Relaxed surfaces of AgScSe2 (Fd-3m)

Miller indices refer to the conventional cell with roughly a = 11.1 Å. A slab's termination, or an adsorbate's site, needn't be the most stable one. Unless it was free, the lattice is the bulk crystal's, which may come from another functional.

A (100) slab (8 Ag, 8 Sc and 16 Se atoms), relaxed in r2SCAN with the first 16 atoms held:
32
Lattice="7.9221 0 0 0 7.9221 0 0 0 23.4407" pbc="T T F"
Se 0.098 0 10.251
Se 3.863 0 10.251
Sc 1.981 1.981 10.32
Ag 5.942 1.981 10.32
Sc 1.981 5.942 10.32
Ag 5.942 5.942 10.32
Se 0.098 3.961 10.389
Se 3.863 3.961 10.389
Ag 0 0 13.121
Ag 3.961 0 13.121
Se 1.981 2.078 13.052
Sc 0 3.961 13.121
Sc 3.961 3.961 13.121
Se 1.981 5.844 13.052
Se 5.942 2.078 13.19
Se 5.942 5.844 13.19
Se 5.886 1.71 7.139
Se 5.904 6.211 7.126
Ag 3.539 3.959 7.546
Se 1.952 1.818 7.58
Se 1.939 6.095 7.584
Sc 7.848 0.009 7.666
Sc 3.93 7.908 7.673
Ag 6.311 3.962 8.241
Ag 1.978 0.378 15.203
Sc 5.941 1.909 15.776
Sc 5.943 5.91 15.769
Se 4.117 3.927 15.859
Se 7.766 3.926 15.859
Ag 1.98 5.528 15.899
Se 4.23 7.874 16.307
Se 7.652 7.875 16.313

A (210) slab (20 Ag, 20 Sc and 40 Se atoms), relaxed in r2SCAN with the first 24 atoms held:
80
Lattice="11.2036 0 0 -5.6018 12.526 0 0 0 27.5494" pbc="T T F"
Se 5.671 6.232 12.399
Ag 0 0 12.491
Sc 5.602 0 12.491
Se 2.87 0.093 12.46
Sc -2.801 6.263 12.491
Ag 2.801 6.263 12.491
Se 2.732 12.433 12.522
Se -0.069 6.294 12.584
Sc 2.801 2.505 13.744
Se 5.533 2.474 13.651
Ag 8.403 2.505 13.744
Sc 0 8.768 13.744
Ag 5.602 8.768 13.744
Se 2.732 8.861 13.713
Se 0.069 2.536 13.836
Se -2.732 8.676 13.775
Se 0.069 11.243 14.904
Se 2.732 4.918 15.027
Sc 0 5.01 14.996
Ag 5.602 5.01 14.996
Se 8.472 5.103 14.966
Ag -2.801 11.273 14.996
Sc 2.801 11.273 14.996
Se 5.533 11.304 15.089
Se 8.862 3.221 6.948
Se 2.488 2.707 7.418
Ag 8.893 0.876 7.728
Sc 0.033 3.196 7.934
Ag 4.804 3.388 8.318
Se 5.918 5.63 8.315
Se 3.271 10.948 8.333
Se -0.219 5.71 8.431
Se -3.32 11.681 8.364
Ag 2.464 5.047 8.825
Sc 8.385 5.079 8.87
Sc 5.535 11.698 9.331
Sc 2.749 1.303 9.829
Se 3.046 7.54 9.865
Ag 1.899 12.406 9.935
Se 5.446 1.401 9.986
Ag -2.233 10.105 10.03
Se 0.025 1.647 10.105
Se -2.873 7.51 10.112
Ag 0.353 7.712 10.118
Sc 5.68 7.476 10.156
Ag -0.063 4.339 10.749
Se 8.279 3.861 11.173
Sc 2.83 9.788 11.205
Se 5.531 9.983 11.245
Se 2.901 3.702 11.327
Se 0.108 10.099 11.281
Sc 5.584 3.704 11.373
Sc -2.761 7.508 16.142
Se -0.052 7.49 16.126
Se 8.535 1.143 16.246
Sc 0.131 1.265 16.344
Se 2.81 1.407 16.343
Se 5.642 7.743 16.263
Ag 2.781 7.129 16.671
Ag 8.551 3.668 17.336
Sc 2.786 3.913 17.394
Se 2.94 9.981 17.427
Ag -0.98 12.055 17.369
Se 0.097 3.793 17.491
Ag 6.371 1.78 17.634
Se 5.393 4.065 17.553
Se -2.735 9.9 17.572
Sc 5.727 10.131 17.64
Sc 5.429 6.517 18.531
Sc 2.907 12.293 18.466
Se 8.109 6.07 18.577
Se 11.071 0.01 18.75
Ag -0.364 6.321 18.741
Ag 1.608 8.293 19.036
Se 2.914 5.963 19.121
Se 6.224 0.227 19.649
Sc -2.809 8.366 19.637
Ag -0.176 10.388 19.588
Se 5.833 8.709 19.969
Se -0.477 8.18 20.753

A (110) slab (12 Ag, 12 Sc and 24 Se atoms), relaxed in r2SCAN with the first 16 atoms held:
48
Lattice="7.9221 0 0 0 11.2036 0 0 0 24.9002" pbc="T T F"
Se 5.942 0.069 11.411
Se 1.981 11.135 11.411
Ag 1.981 2.801 11.509
Sc 5.942 2.801 11.509
Sc 1.981 8.403 11.509
Ag 5.942 8.403 11.509
Se 5.942 5.533 11.606
Se 1.981 5.671 11.606
Ag 0 0 13.489
Ag 3.961 0 13.489
Se 4.059 2.87 13.489
Se 7.825 2.87 13.489
Sc 0 5.602 13.489
Sc 3.961 5.602 13.489
Se 0.098 8.334 13.489
Se 3.863 8.334 13.489
Se 1.525 6.848 6.023
Se 5.896 4.961 6.67
Ag 3.54 5.746 6.818
Se 5.946 0.141 7.609
Se 1.987 11.158 7.63
Sc 1.953 8.608 7.831
Sc 5.913 2.693 7.902
Ag 7.778 6.324 7.899
Ag 2.05 4.7 9.07
Ag 5.232 5.98 9.079
Sc 0.007 0.03 9.433
Sc 3.98 11.174 9.441
Se 7.878 2.803 9.525
Se 3.897 8.388 9.513
Se 3.984 2.735 9.562
Se 0.037 8.439 9.558
Se 1.966 0.001 15.335
Se 5.928 -0.001 15.331
Sc 6.028 2.762 15.446
Se 5.87 5.446 15.418
Se 1.904 5.757 15.417
Sc 2.068 8.44 15.442
Ag 3.681 4.417 16.632
Ag 7.643 6.791 16.634
Sc 7.895 0.031 16.963
Sc 3.937 11.168 16.961
Ag 1.949 2.377 17.442
Ag 5.906 8.819 17.457
Se 7.466 2.433 17.717
Se 3.5 8.77 17.72
Se 4.35 2.325 17.947
Se 0.385 8.879 17.957

A (311) slab (16 Ag, 16 Sc and 32 Se atoms), relaxed in r2SCAN with the first 24 atoms held:
64
Lattice="7.9221 0 0 -3.9611 13.1374 0 0 0 28.412" pbc="T T F"
Sc 0 3.583 11.735
Sc 3.961 3.583 11.735
Ag -1.981 10.152 11.735
Sc 1.981 10.152 11.735
Se 1.981 5.316 12.475
Se 5.942 5.257 12.6
Se 0.098 11.914 12.642
Se 3.863 11.914 12.642
Ag 1.981 0.597 13.424
Sc 5.942 0.597 13.424
Ag 0 7.166 13.424
Ag 3.961 7.166 13.424
Se -0.098 2.418 14.206
Se 4.059 2.418 14.206
Se 1.981 9.075 14.248
Se -1.981 9.016 14.372
Ag 1.981 4.18 15.113
Sc 5.942 4.18 15.113
Sc 0 10.749 15.113
Sc 3.961 10.749 15.113
Se 1.981 12.481 15.853
Se -0.098 5.942 16.02
Se 4.059 5.942 16.02
Se -1.981 12.423 15.978
Se 4.002 1.852 7.046
Se -2.066 8.362 7.242
Se 1.837 7.98 7.706
Ag 5.787 3.108 8.443
Ag -1.69 6.189 8.45
Sc 2.45 3.084 8.601
Sc 3.897 9.46 8.582
Ag -0.224 12.978 8.568
Sc -0.193 9.511 8.658
Se 0.176 4.491 9.098
Se -2.171 11.349 9.227
Se 1.875 11.259 9.267
Se 3.934 5 9.436
Sc 1.845 6.647 9.926
Ag 3.828 13.123 10.046
Se 2.035 1.886 10.874
Se 3.775 8.341 10.936
Se 5.982 1.825 11.032
Se 0.037 8.347 10.989
Ag 1.947 7.677 16.528
Sc -1.93 7.772 16.801
Ag -0.14 0.909 17.18
Ag 3.773 1.013 17.359
Se 5.722 3.047 17.604
Se 4.179 9.627 17.627
Se 1.777 2.955 17.759
Se -0.043 9.732 17.764
Sc 3.886 4.821 18.305
Sc -1.944 11.477 18.37
Ag 1.461 12.055 18.457
Sc -0.226 4.559 18.752
Ag 0.436 7.564 19.021
Ag 3.259 7.788 19.084
Se 5.843 6.438 19.292
Se 3.875 12.548 19.583
Sc 1.303 1.531 19.902
Se 3.497 0.031 20.019
Ag 5.862 1.427 19.961
Se 2.004 5.782 20.01
Se -0.331 3.142 20.994
